Relaxed crystal structures

Y2MnOs3 (P63/mmc), relaxed in r2SCAN:
{"group": "P6_3/mmc", "cell": {"a": 5.342, "c": 8.68}, "sites": [["Y", "4f", "1/3", "2/3", 0.0693], ["Mn", "2a", 0, 0, 0], ["Os", "6h", 0.8291, 0.6582, 0.25]]}

Y2Os3Si5 (P4/mnc), relaxed in r2SCAN:
{"group": "P4/mnc", "cell": {"a": 10.694, "c": 5.674}, "sites": [["Y", "8h", 0.0719, 0.2359, 0], ["Os", "8h", 0.3736, 0.3541, 0], ["Os", "4d", 0, 0.5, 0.25], ["Si", "8g", 0.1726, 0.6726, 0.25], ["Si", "4e", 0, 0, 0.2586], ["Si", "8h", 0.1796, 0.4751, 0]]}

Y2CoOs3Si4 (P-4m2), relaxed in r2SCAN:
{"group": "P-4m2", "cell": {"a": 4.082, "c": 9.713}, "sites": [["Y", "2g", 0, 0.5, 0.2477], ["Co", "1a", 0, 0, 0], ["Os", "1b", 0.5, 0.5, 0], ["Os", "1c", 0.5, 0.5, 0.5], ["Os", "1d", 0, 0, 0.5], ["Si", "2g", 0, 0.5, 0.6248], ["Si", "2g", 0, 0.5, 0.8812]]}

Y2FeOs3Si4 (P-4m2), relaxed in r2SCAN:
{"group": "P-4m2", "cell": {"a": 4.089, "c": 9.791}, "sites": [["Y", "2g", 0, 0.5, 0.2518], ["Fe", "1a", 0, 0, 0], ["Os", "1b", 0.5, 0.5, 0], ["Os", "1c", 0.5, 0.5, 0.5], ["Os", "1d", 0, 0, 0.5], ["Si", "2g", 0, 0.5, 0.6232], ["Si", "2g", 0, 0.5, 0.8777]]}

Y2Os3BeSi4 (P-4m2), relaxed in r2SCAN:
{"group": "P-4m2", "cell": {"a": 4.063, "c": 9.854}, "sites": [["Y", "2g", 0, 0.5, 0.251], ["Be", "1a", 0, 0, 0], ["Os", "1b", 0.5, 0.5, 0], ["Os", "1c", 0.5, 0.5, 0.5], ["Os", "1d", 0, 0, 0.5], ["Si", "2g", 0, 0.5, 0.6252], ["Si", "2g", 0, 0.5, 0.8744]]}

Y2NiOs3Si4 (P-4m2), relaxed in r2SCAN:
{"group": "P-4m2", "cell": {"a": 4.071, "c": 9.805}, "sites": [["Y", "2g", 0, 0.5, 0.2513], ["Ni", "1a", 0, 0, 0], ["Os", "1b", 0.5, 0.5, 0], ["Os", "1c", 0.5, 0.5, 0.5], ["Os", "1d", 0, 0, 0.5], ["Si", "2g", 0, 0.5, 0.6244], ["Si", "2g", 0, 0.5, 0.8766]]}

Y2CoOs3Si4 (C222), relaxed in r2SCAN:
{"group": "C222", "cell": {"a": 5.791, "b": 9.653, "c": 5.798}, "sites": [["Y", "4k", 0.25, 0.25, 0.2478], ["Co", "2a", 0, 0, 0], ["Os", "2b", 0, 0.5, 0], ["Os", "2c", 0.5, 0, 0.5], ["Os", "2d", 0, 0, 0.5], ["Si", "8l", 0.2455, 0.8797, 0.245]]}

Y2Os3Si5 (Pnnm), relaxed in r2SCAN:
{"group": "Pnnm", "cell": {"a": 10.665, "b": 10.7, "c": 5.704}, "sites": [["Y", "4g", 0.0708, 0.2619, 0], ["Y", "4g", 0.2368, 0.5796, 0], ["Os", "4e", 0, 0, 0.2523], ["Os", "4g", 0.3524, 0.8707, 0], ["Os", "4g", 0.3742, 0.1442, 0], ["Si", "4f", 0, 0.5, 0.2587], ["Si", "4g", 0.1785, 0.0212, 0], ["Si", "4g", 0.4765, 0.6801, 0], ["Si", "8h", 0.1831, 0.8373, 0.2827]]}

Y2WOs3Si4 (C222), relaxed in r2SCAN:
{"group": "C222", "cell": {"a": 5.827, "b": 9.991, "c": 5.826}, "sites": [["Y", "4k", 0.25, 0.25, 0.2499], ["W", "2a", 0, 0, 0], ["Os", "2b", 0, 0.5, 0], ["Os", "2c", 0.5, 0, 0.5], ["Os", "2d", 0, 0, 0.5], ["Si", "8l", 0.2577, 0.8736, 0.2594]]}

Y2CoOs3Si4 (P42/nnm), relaxed in r2SCAN:
{"group": "P4_2/nnm", "origin": 2, "cell": {"a": 5.793, "c": 9.657}, "sites": [["Y", "4e", 0, 0, 0.5], ["Co", "2a", 0.25, 0.75, 0.25], ["Os", "2b", 0.75, 0.25, 0.25], ["Os", "4c", 0.25, 0.25, 0.25], ["Si", "8m", 0.0045, 0.9955, 0.1296]]}

Y2CoOs3Si4 (P4mm), relaxed in r2SCAN:
{"group": "P4mm", "cell": {"a": 4.099, "c": 9.599}, "sites": [["Y", "1a", 0, 0, 0.742], ["Y", "1b", 0.5, 0.5, 0.2454], ["Os", "2c", 0.5, 0, -0.0032], ["Si", "1a", 0, 0, 0.1284], ["Co", "1a", 0, 0, 0.3686], ["Si", "2c", 0.5, 0, 0.4797], ["Os", "1b", 0.5, 0.5, 0.6143], ["Si", "1b", 0.5, 0.5, 0.8666]]}

Y2CoOs3Si4 (P42/mcm), relaxed in r2SCAN:
{"group": "P4_2/mcm", "cell": {"a": 5.793, "c": 9.658}, "sites": [["Y", "4i", 0.2476, 0.2476, 0], ["Co", "2b", 0, 0, 0.25], ["Os", "2d", 0.5, 0.5, 0.25], ["Os", "4e", 0, 0.5, 0.25], ["Si", "8o", 0.245, 0.245, 0.3703]]}
